Relaxed structures from a DFT study of interstitial H in amorphous InGaZnO4

They can include metastable forms and reference structures, such as a clean host or a free molecule. Learned potentials proposed many of the starting structures, and made any amorphous part.

A periodic cell (Ga24HIn24O96Zn24, charge -1), relaxed in r2SCAN:
169
Lattice="12.855 0 0 0 12.855 0 0 0 12.855" pbc="T T T"
O 5.433 7.557 0.199
O 11.283 8.641 0.325
O 0.895 7.796 0.378
O 8.198 7.757 0.428
In 2.914 7.956 0.442
O 2.999 10.031 0.521
H 8.816 5.317 0.705
Zn 4.719 10.898 0.885
In 7.936 11.651 0.907
O 0.851 4.009 0.968
O 0.213 11.015 0.995
Ga 5.847 0.833 1.096
Zn 8.029 3.484 1.135
Ga 6.68 8.729 1.127
Zn 11.234 10.459 1.114
Zn 0.703 0.48 1.445
In 5.192 5.819 1.412
Ga 10.313 1.057 1.451
In 11.695 4.156 1.461
Zn 2.466 3.12 1.612
O 9.919 2.879 1.715
Zn 12.431 7.491 1.713
O 4.358 1.767 1.8
O 11.24 6.075 1.822
Zn 9.356 6.537 1.777
O 6.638 4.522 2.046
O 6.074 12.096 2.029
O 2.294 12.252 2.028
O 7.044 1.927 2.109
O 3.49 6.921 2.12
O 5.272 9.455 2.224
O 7.847 9.939 2.197
O 11.832 0.528 2.299
O 9.102 12.803 2.343
O 3.772 4.294 2.654
In 1.371 10.543 2.733
O 1.571 1.85 2.886
O 6.229 6.934 3.037
O 10.58 10.499 2.991
In 5.536 3.05 3.117
O 0.296 8.618 3.16
In 3.283 0.676 3.3
O 9.708 7.766 3.296
Ga 9.102 9.449 3.427
O 8.948 5.077 3.461
Ga 3.013 5.701 3.472
Zn 7.936 0.888 3.588
O 11.835 3.775 3.596
Zn 4.679 8.141 3.557
O 1.24 6.088 3.687
In 6.222 10.795 3.67
Zn 9.895 3.184 3.845
O 2.742 9.358 3.785
Zn 10.926 12.353 3.803
Ga 7.168 5.56 3.858
Zn 11.806 9.502 4.183
Ga 1.676 7.9 4.29
O 12.851 11.24 4.308
In 0.066 1.917 4.355
O 4.307 12.024 4.396
Ga 0.06 4.952 4.549
O 4.396 1.999 4.61
O 10.943 1.345 4.662
O 8.378 2.385 4.704
O 6.228 4.25 4.835
In 9.939 6.349 4.808
O 3.502 6.952 4.787
O 8.072 9.825 4.906
O 6.991 12.518 4.879
O 5.377 9.412 5.072
Zn 3.653 10.38 5.198
O 1.027 3.602 5.334
O 11.89 6.136 5.463
O 7.864 6.637 5.468
In 5.251 0.455 5.803
O 10.952 8.906 5.771
O 0.875 0.678 5.886
Zn 4.69 3.61 5.859
O 10.023 11.887 5.859
Zn 8.139 11.485 6.049
Ga 0.606 11.757 5.969
O 1.23 8.13 6.057
In 6.964 8.486 6.166
O 2.218 10.98 6.364
Zn 10.417 0.982 6.477
In 7.674 2.885 6.532
O 9.693 4.929 6.52
O 3.428 4.752 6.604
Zn 12.307 7.734 6.625
Ga 10.722 10.448 6.759
In 3.884 6.804 6.911
O 5.665 2.265 6.958
Ga 1.857 3.848 6.982
Ga 8.167 5.764 7.175
Ga 1.991 9.377 7.182
O 5.902 7.025 7.288
O 12.389 10.987 7.33
O 8.637 1.166 7.362
O 3.831 9.05 7.42
Zn 11.409 5.21 7.513
O 7.134 10.345 7.471
O 11.747 1.837 7.617
O 4.631 12.64 7.654
Zn 0.775 1.185 7.83
O 2.423 2.311 7.841
O 0.554 4.846 7.787
O 7.431 4.307 8.078
O 8.375 7.32 8.127
O 11.604 7.055 8.22
In 5.104 10.682 8.204
O 9.801 10.029 8.274
In 4.354 1.875 8.582
O 2.807 6.821 8.686
O 1.206 9.154 8.773
Zn 6.688 7.221 9.101
Ga 8.233 10.634 9.139
Ga 8.541 1.074 9.177
Ga 11.397 2.677 9.182
In 10.057 8.033 9.15
O 0.978 12.573 9.2
O 11.144 4.491 9.361
In 1.118 5.936 9.444
In 12.658 10.551 9.502
O 6.861 1.628 9.745
Zn 2.732 12.075 9.657
In 3.076 8.62 9.789
O 3.78 10.557 9.829
O 6.473 11.201 9.836
O 9.825 2.097 9.948
O 4.736 3.505 9.921
O 8.941 12.251 9.936
O 0.035 2.16 10.147
In 6.812 3.808 10.128
O 5.367 8.213 10.115
O 4.024 0.681 10.28
O 8.287 9.182 10.355
O 11.303 9.105 10.515
O 1.903 4.465 10.721
O 6.682 5.933 10.653
O 11.791 12.033 10.793
In 6.031 0.042 10.945
Ga 0.271 0.457 10.928
Ga 11.152 5.494 10.913
O 12.66 6.583 10.935
O 9.741 6.689 11.004
Zn 6.356 9.571 11.021
O 0.954 9.718 11.233
Ga 3.575 3.981 11.28
Ga 5.062 6.754 11.391
O 3.222 7.295 11.375
Ga 10.106 12.322 11.415
O 1.936 12.387 11.663
Zn 9.738 2.773 11.774
Ga 12.635 8.314 11.792
In 0.618 3.268 11.891
O 8.045 3.766 11.885
Ga 3.243 0.805 12.034
Zn 8.2 5.907 12.029
In 9.553 8.816 12.027
O 11.314 4.048 12.117
O 4.596 5.1 12.316
O 2.907 2.564 12.371
O 10.085 0.961 12.484
O 7.191 0.452 12.611
O 0.283 1.301 12.609
Ga 1.539 10.803 12.574
O 9.676 10.972 12.67
O 4.644 12.708 12.698
O 6.491 10.241 12.764

A periodic cell (Ga24HIn24O96Zn24, charge -1), relaxed in HSE06:
169
Lattice="12.855 0 0 0 12.855 0 0 0 12.855" pbc="T T T"
O 5.51 7.524 0.202
O 11.288 8.663 0.313
O 0.877 7.747 0.358
O 8.236 7.8 0.425
In 2.875 7.941 0.432
O 3.016 10.003 0.496
H 8.76 5.33 0.714
Zn 4.725 10.878 0.871
In 7.928 11.656 0.903
O 0.822 3.98 0.968
O 0.234 10.964 1.008
Ga 5.833 0.815 1.11
Zn 8.006 3.476 1.129
Ga 6.705 8.755 1.092
Zn 11.232 10.491 1.112
Ga 10.269 1.047 1.428
In 5.216 5.827 1.418
Zn 0.679 0.481 1.455
In 11.68 4.167 1.457
Zn 2.436 3.118 1.637
O 9.918 2.876 1.705
Zn 12.415 7.507 1.71
O 4.339 1.746 1.81
O 11.227 6.078 1.813
Zn 9.353 6.569 1.764
O 6.052 12.073 2.023
O 2.269 12.245 2.039
O 7.009 1.919 2.132
O 6.614 4.497 2.054
O 3.502 6.914 2.084
O 11.773 0.416 2.196
O 5.302 9.431 2.214
O 7.849 9.956 2.194
O 9.055 12.815 2.325
O 3.745 4.288 2.673
In 1.351 10.55 2.756
O 1.548 1.831 2.916
O 10.568 10.495 2.994
In 5.496 3.043 3.107
O 6.182 6.86 3.108
O 0.285 8.621 3.17
In 3.269 0.663 3.293
O 9.672 7.762 3.317
Ga 3.011 5.724 3.449
Ga 9.091 9.453 3.427
O 8.938 5.06 3.488
Zn 4.684 8.137 3.55
Zn 7.922 0.892 3.602
O 11.847 3.779 3.59
O 1.242 6.1 3.67
In 6.217 10.788 3.66
Zn 9.902 3.2 3.833
O 2.723 9.355 3.767
Zn 10.974 12.35 3.786
Ga 7.163 5.519 3.898
Zn 11.797 9.515 4.182
Ga 1.663 7.906 4.298
O 12.85 11.252 4.325
In 0.113 1.95 4.434
O 4.285 12.028 4.388
Ga 0.05 4.978 4.526
O 11.025 1.312 4.645
O 4.379 1.986 4.606
O 8.464 2.333 4.756
O 6.258 4.17 4.849
In 9.928 6.343 4.807
O 3.479 6.961 4.779
O 8.047 9.814 4.898
O 6.958 12.512 4.883
O 5.372 9.416 5.053
Zn 3.64 10.376 5.174
O 1.011 3.65 5.361
O 11.889 6.178 5.413
O 7.862 6.615 5.499
In 5.218 0.443 5.796
O 10.954 8.95 5.775
O 0.911 0.673 5.917
Zn 4.68 3.593 5.857
O 10 11.896 5.881
Zn 8.123 11.472 6.036
Ga 0.606 11.76 5.989
O 1.231 8.136 6.068
In 6.944 8.476 6.146
O 2.208 10.962 6.347
Zn 10.402 1.004 6.451
In 7.634 2.857 6.521
O 9.746 4.958 6.522
O 3.439 4.765 6.597
Zn 12.288 7.751 6.605
Ga 10.722 10.474 6.776
In 3.873 6.814 6.895
O 5.639 2.244 6.966
Ga 1.865 3.886 6.998
Ga 8.222 5.745 7.193
Ga 1.998 9.377 7.192
O 5.872 7.056 7.27
O 8.633 1.187 7.37
O 3.836 9.062 7.419
O 12.389 11.001 7.354
Zn 11.436 5.243 7.538
O 7.117 10.331 7.472
O 11.753 1.851 7.605
O 4.617 12.633 7.642
O 0.585 4.892 7.818
Zn 0.781 1.194 7.851
O 2.422 2.346 7.852
O 7.446 4.288 8.057
O 11.565 7.094 8.197
O 8.366 7.285 8.163
In 5.113 10.697 8.198
O 9.779 10.025 8.262
In 4.334 1.875 8.587
O 2.828 6.829 8.684
O 1.252 9.191 8.8
Zn 6.656 7.184 9.078
In 10.04 8.048 9.147
Ga 8.234 10.645 9.134
Ga 8.551 1.082 9.176
Ga 11.403 2.679 9.171
O 0.998 12.577 9.216
O 11.153 4.49 9.36
In 1.18 5.929 9.485
In 12.672 10.549 9.519
Zn 2.747 12.059 9.684
O 6.88 1.63 9.764
In 3.13 8.616 9.772
O 3.812 10.547 9.823
O 6.483 11.228 9.829
O 9.835 2.107 9.933
O 4.744 3.486 9.938
O 8.953 12.259 9.922
In 6.817 3.797 10.118
O 5.386 8.2 10.128
O 0.028 2.16 10.152
O 4.035 0.681 10.279
O 8.303 9.208 10.362
O 11.3 9.108 10.501
O 6.674 5.906 10.64
O 1.92 4.457 10.755
O 11.794 12.041 10.785
Ga 0.28 0.453 10.921
Ga 11.17 5.505 10.897
O 12.671 6.597 10.899
In 6.038 0.054 10.95
O 9.759 6.693 11.004
Zn 6.374 9.584 10.997
Ga 3.595 3.967 11.306
O 0.93 9.729 11.254
Ga 5.082 6.751 11.407
O 3.25 7.316 11.378
Ga 10.109 12.329 11.404
O 1.953 12.373 11.669
Zn 9.749 2.789 11.753
Ga 12.629 8.318 11.785
In 0.616 3.26 11.892
O 8.045 3.761 11.873
Ga 3.245 0.802 12.034
Zn 8.213 5.904 11.999
In 9.571 8.84 12.017
O 11.326 4.066 12.111
O 4.594 5.109 12.329
O 2.923 2.557 12.381
O 10.067 0.971 12.46
O 7.173 0.447 12.625
O 0.329 1.295 12.594
Ga 1.552 10.797 12.586
O 6.495 10.251 12.747
O 9.673 10.991 12.665
O 4.647 12.713 12.692

A periodic cell (Ga24HIn24O96Zn24, charge -1), relaxed in r2SCAN:
169
Lattice="12.855 0 0 0 12.855 0 0 0 12.855" pbc="T T T"
O 5.461 7.471 0.177
O 3.212 9.979 0.153
O 0.918 7.785 0.436
O 11.285 8.675 0.407
O 8.299 7.593 0.485
In 2.937 7.971 0.5
Zn 4.801 10.867 0.796
Ga 5.906 0.901 1.043
O 0.887 3.963 1.003
O 0.324 10.741 1.014
In 7.892 11.542 0.971
Zn 11.266 10.646 1.191
In 5.066 5.735 1.306
Ga 6.635 8.54 1.323
Ga 10.258 0.928 1.425
Zn 0.654 0.408 1.473
O 4.315 1.784 1.64
Zn 2.475 3.002 1.57
Zn 8.21 3.594 1.648
In 11.777 4.11 1.576
Zn 9.466 6.735 1.788
Zn 12.433 7.502 1.759
O 10.119 2.741 1.928
O 11.25 6.033 1.851
O 2.297 12.093 1.927
O 6.515 4.554 2.038
O 6.015 12.134 2.013
O 11.689 12.823 2.01
O 6.989 1.98 2.21
O 3.513 6.905 2.163
O 5.16 9.475 2.196
O 7.78 9.843 2.346
O 8.995 12.779 2.348
O 3.691 4.27 2.561
O 1.558 1.668 2.837
O 6.328 7.135 2.809
In 1.332 10.503 2.862
In 3.394 0.494 3.104
O 8.842 5.195 3.091
O 10.55 10.463 3.055
In 5.397 3.071 3.181
O 0.29 8.575 3.249
O 9.926 7.811 3.402
Ga 3.023 5.645 3.498
Ga 9.095 9.418 3.542
Zn 7.854 0.861 3.601
Zn 4.649 8.127 3.556
In 6.105 10.803 3.646
Ga 7.102 5.679 3.69
O 1.254 6.079 3.681
O 11.99 3.737 3.762
O 2.749 9.287 3.842
Zn 11.028 12.252 3.839
Zn 10.246 2.758 3.991
Zn 11.734 9.394 4.208
Ga 1.681 7.847 4.348
O 4.328 1.795 4.433
O 12.836 11.242 4.378
O 4.266 11.852 4.394
In 0.39 1.948 4.535
O 6.024 4.492 4.649
In 10.003 6.116 4.629
O 11.262 1.197 4.679
O 8.515 2.373 4.652
Ga 0.206 4.952 4.698
O 3.537 6.838 4.84
O 6.95 12.482 4.879
O 5.484 9.311 5.012
O 8.255 9.758 5.112
O 1.41 3.683 5.304
O 7.937 6.621 5.308
Zn 3.689 10.237 5.331
O 11.914 6.122 5.465
In 5.143 0.422 5.742
O 11.072 8.942 5.911
O 9.993 11.906 5.863
O 0.974 0.689 6.059
O 1.298 8.012 6.134
Zn 8.097 11.486 6.076
Ga 0.574 11.785 6.051
In 7.029 8.457 6.192
Zn 5.399 4.232 6.445
O 9.774 4.841 6.439
O 2.136 10.931 6.37
In 7.829 2.697 6.53
Zn 10.602 0.84 6.55
Zn 12.333 7.697 6.668
O 5.737 2.219 6.795
Ga 10.682 10.48 6.8
Ga 8.232 5.746 6.977
In 3.837 6.932 7.004
Ga 2.098 3.83 7.059
O 3.704 4.8 7.12
O 3.833 9.122 7.198
Ga 1.962 9.354 7.238
O 5.904 7.038 7.268
O 8.797 1.113 7.427
O 12.259 11.218 7.409
O 7.14 4.393 7.475
Zn 11.442 5.136 7.485
O 7.142 10.333 7.529
O 0.647 4.825 7.642
O 4.659 12.55 7.617
O 11.764 1.904 7.66
O 2.543 2.264 7.902
Zn 0.821 1.262 7.984
O 8.44 7.198 8.098
O 11.714 6.964 8.296
O 9.808 10.006 8.333
In 5.115 10.592 8.26
In 4.595 1.745 8.531
O 2.636 7.033 8.728
O 1.014 9.206 8.739
H 4.114 4.283 8.87
Zn 6.723 7.014 9.082
Ga 8.46 1.095 9.228
In 10.098 7.994 9.167
Ga 8.217 10.599 9.191
Ga 11.318 2.663 9.253
In 0.905 6.026 9.316
O 0.931 12.583 9.282
O 11.277 4.505 9.402
O 6.677 1.387 9.548
In 12.559 10.629 9.52
O 4.409 3.703 9.614
Zn 2.721 12.125 9.615
O 3.638 10.508 9.712
O 6.441 11.065 9.932
O 9.667 2.248 10.002
O 8.904 12.258 9.971
O 5.43 8.16 10.053
In 2.721 8.714 10.052
O 4.014 0.668 10.239
O 12.813 2.114 10.195
O 8.342 9.128 10.396
O 11.309 9.124 10.563
O 1.695 4.548 10.658
O 6.661 5.845 10.729
O 11.743 12.038 10.894
Ga 0.248 0.441 11.024
Ga 11.189 5.507 10.979
O 12.65 6.646 10.995
O 9.786 6.708 11.005
In 6.045 12.827 10.956
Zn 6.405 9.425 11.091
Ga 3.353 4.04 11.157
O 1.013 9.695 11.239
Ga 5.055 6.784 11.324
O 3.225 7.27 11.432
In 6.468 3.599 11.454
Ga 10.036 12.351 11.463
O 1.925 12.424 11.718
Zn 9.711 2.885 11.879
In 0.553 3.265 11.905
Ga 12.633 8.35 11.875
Ga 3.285 0.824 11.987
Zn 8.188 6.066 11.964
In 9.602 8.86 12.064
O 2.809 2.574 12.218
O 11.351 4.081 12.192
O 4.538 5.022 12.183
O 10.019 1.034 12.467
O 7.242 0.359 12.625
O 8.412 4.177 12.579
Ga 1.644 10.808 12.608
O 0.21 1.31 12.688
O 9.674 10.99 12.729
O 4.674 12.701 12.656
O 6.609 10.054 12.849

A periodic cell (Ga24HIn24O96Zn24, charge -1), relaxed in HSE06:
169
Lattice="12.855 0 0 0 12.855 0 0 0 12.855" pbc="T T T"
O 6.61 10.055 0
O 5.496 7.46 0.181
O 3.18 9.97 0.221
O 0.903 7.753 0.41
O 11.292 8.686 0.383
O 8.318 7.603 0.482
In 2.905 7.959 0.493
Zn 4.805 10.853 0.784
Ga 5.9 0.893 1.047
O 0.863 3.946 1
O 0.326 10.733 1.028
In 7.888 11.538 0.969
Zn 11.263 10.646 1.191
In 5.076 5.744 1.298
Ga 6.644 8.543 1.326
Ga 10.246 0.926 1.419
Zn 0.646 0.418 1.491
O 4.31 1.771 1.647
Zn 2.457 3.015 1.59
Zn 8.197 3.595 1.64
In 11.765 4.118 1.568
Zn 12.426 7.51 1.747
O 11.246 6.034 1.821
Zn 9.462 6.736 1.804
O 10.119 2.741 1.918
O 6.505 4.559 2.037
O 2.271 12.11 1.97
O 6.02 12.129 2.005
O 11.677 12.831 2.008
O 3.52 6.905 2.139
O 6.972 1.986 2.209
O 5.174 9.475 2.196
O 8.98 12.785 2.33
O 7.777 9.851 2.359
O 3.687 4.278 2.564
O 6.331 7.132 2.811
O 1.553 1.681 2.864
In 1.333 10.502 2.866
In 3.383 0.509 3.114
O 8.837 5.208 3.111
O 10.542 10.463 3.058
In 5.386 3.076 3.166
O 0.296 8.572 3.244
O 9.923 7.816 3.414
Ga 3.041 5.666 3.49
Zn 7.845 0.862 3.593
Zn 4.658 8.133 3.551
Ga 9.09 9.421 3.55
In 6.085 10.814 3.631
O 11.992 3.737 3.742
Ga 7.095 5.677 3.696
O 1.275 6.079 3.693
O 2.742 9.288 3.836
Zn 11.05 12.252 3.839
Zn 10.245 2.75 3.979
Zn 11.737 9.397 4.196
O 4.348 1.79 4.425
Ga 1.681 7.85 4.35
O 12.839 11.239 4.377
O 4.264 11.865 4.387
In 0.384 1.952 4.551
O 6.008 4.489 4.633
In 9.987 6.138 4.647
O 11.268 1.203 4.683
O 8.516 2.361 4.663
Ga 0.197 4.954 4.672
O 3.55 6.85 4.835
O 6.942 12.472 4.874
O 5.494 9.332 5.001
O 8.278 9.728 5.137
O 1.369 3.684 5.328
O 7.921 6.627 5.317
Zn 3.686 10.244 5.318
O 11.913 6.126 5.435
In 5.146 0.419 5.733
O 11.099 8.958 5.908
O 9.99 11.902 5.882
O 0.956 0.676 6.056
O 1.306 8.013 6.135
Zn 8.094 11.465 6.06
Ga 0.568 11.774 6.054
In 7.009 8.46 6.184
Zn 5.389 4.225 6.433
O 9.784 4.883 6.435
O 2.127 10.919 6.355
In 7.803 2.676 6.523
Zn 10.596 0.845 6.555
Zn 12.335 7.685 6.654
O 5.723 2.209 6.8
Ga 10.685 10.476 6.806
Ga 8.232 5.748 6.979
In 3.843 6.941 7.004
Ga 2.094 3.84 7.063
O 3.696 4.813 7.11
O 3.842 9.132 7.193
Ga 1.974 9.352 7.233
O 5.899 7.056 7.268
O 8.799 1.141 7.435
O 7.144 4.383 7.439
O 12.259 11.214 7.42
Zn 11.442 5.155 7.503
O 7.128 10.328 7.535
O 4.666 12.548 7.598
O 11.767 1.893 7.676
O 0.656 4.832 7.673
O 2.543 2.268 7.888
Zn 0.824 1.252 7.981
O 8.442 7.171 8.126
O 11.7 6.98 8.287
O 9.79 9.987 8.318
In 5.12 10.608 8.262
In 4.583 1.73 8.528
O 2.637 7.05 8.722
O 1.047 9.245 8.745
H 4.1 4.266 8.875
Zn 6.723 7.008 9.089
Ga 8.461 1.092 9.231
In 10.098 7.994 9.162
Ga 8.219 10.597 9.189
Ga 11.316 2.657 9.258
In 0.945 6.01 9.334
O 0.936 12.583 9.297
O 11.255 4.495 9.398
O 6.677 1.36 9.539
In 12.568 10.632 9.522
O 4.387 3.683 9.611
O 3.654 10.499 9.71
Zn 2.72 12.108 9.653
O 6.447 11.076 9.934
O 9.668 2.238 10.005
In 2.725 8.722 10.045
O 8.919 12.253 9.96
O 5.452 8.153 10.068
O 4.018 0.664 10.239
O 12.799 2.113 10.215
O 8.358 9.142 10.405
O 11.318 9.126 10.543
O 1.705 4.543 10.683
O 6.658 5.834 10.739
O 11.748 12.033 10.894
Ga 0.248 0.437 11.025
Ga 11.198 5.506 10.962
O 12.655 6.646 10.962
O 9.802 6.713 11.002
In 6.047 12.832 10.958
Zn 6.427 9.432 11.087
Ga 3.364 4.029 11.171
O 1.02 9.689 11.245
Ga 5.068 6.79 11.336
O 3.244 7.31 11.432
In 6.476 3.589 11.466
Ga 10.039 12.343 11.459
O 1.935 12.411 11.725
Zn 9.725 2.884 11.876
In 0.555 3.257 11.909
Ga 12.631 8.344 11.854
Ga 3.287 0.821 11.987
Zn 8.198 6.067 11.953
In 9.612 8.858 12.059
O 2.818 2.566 12.222
O 11.362 4.087 12.181
O 4.515 5.048 12.189
O 10.022 1.023 12.464
O 7.231 0.348 12.628
O 8.422 4.176 12.578
Ga 1.634 10.8 12.615
O 4.676 12.701 12.649
O 0.241 1.302 12.684
O 9.666 10.988 12.725
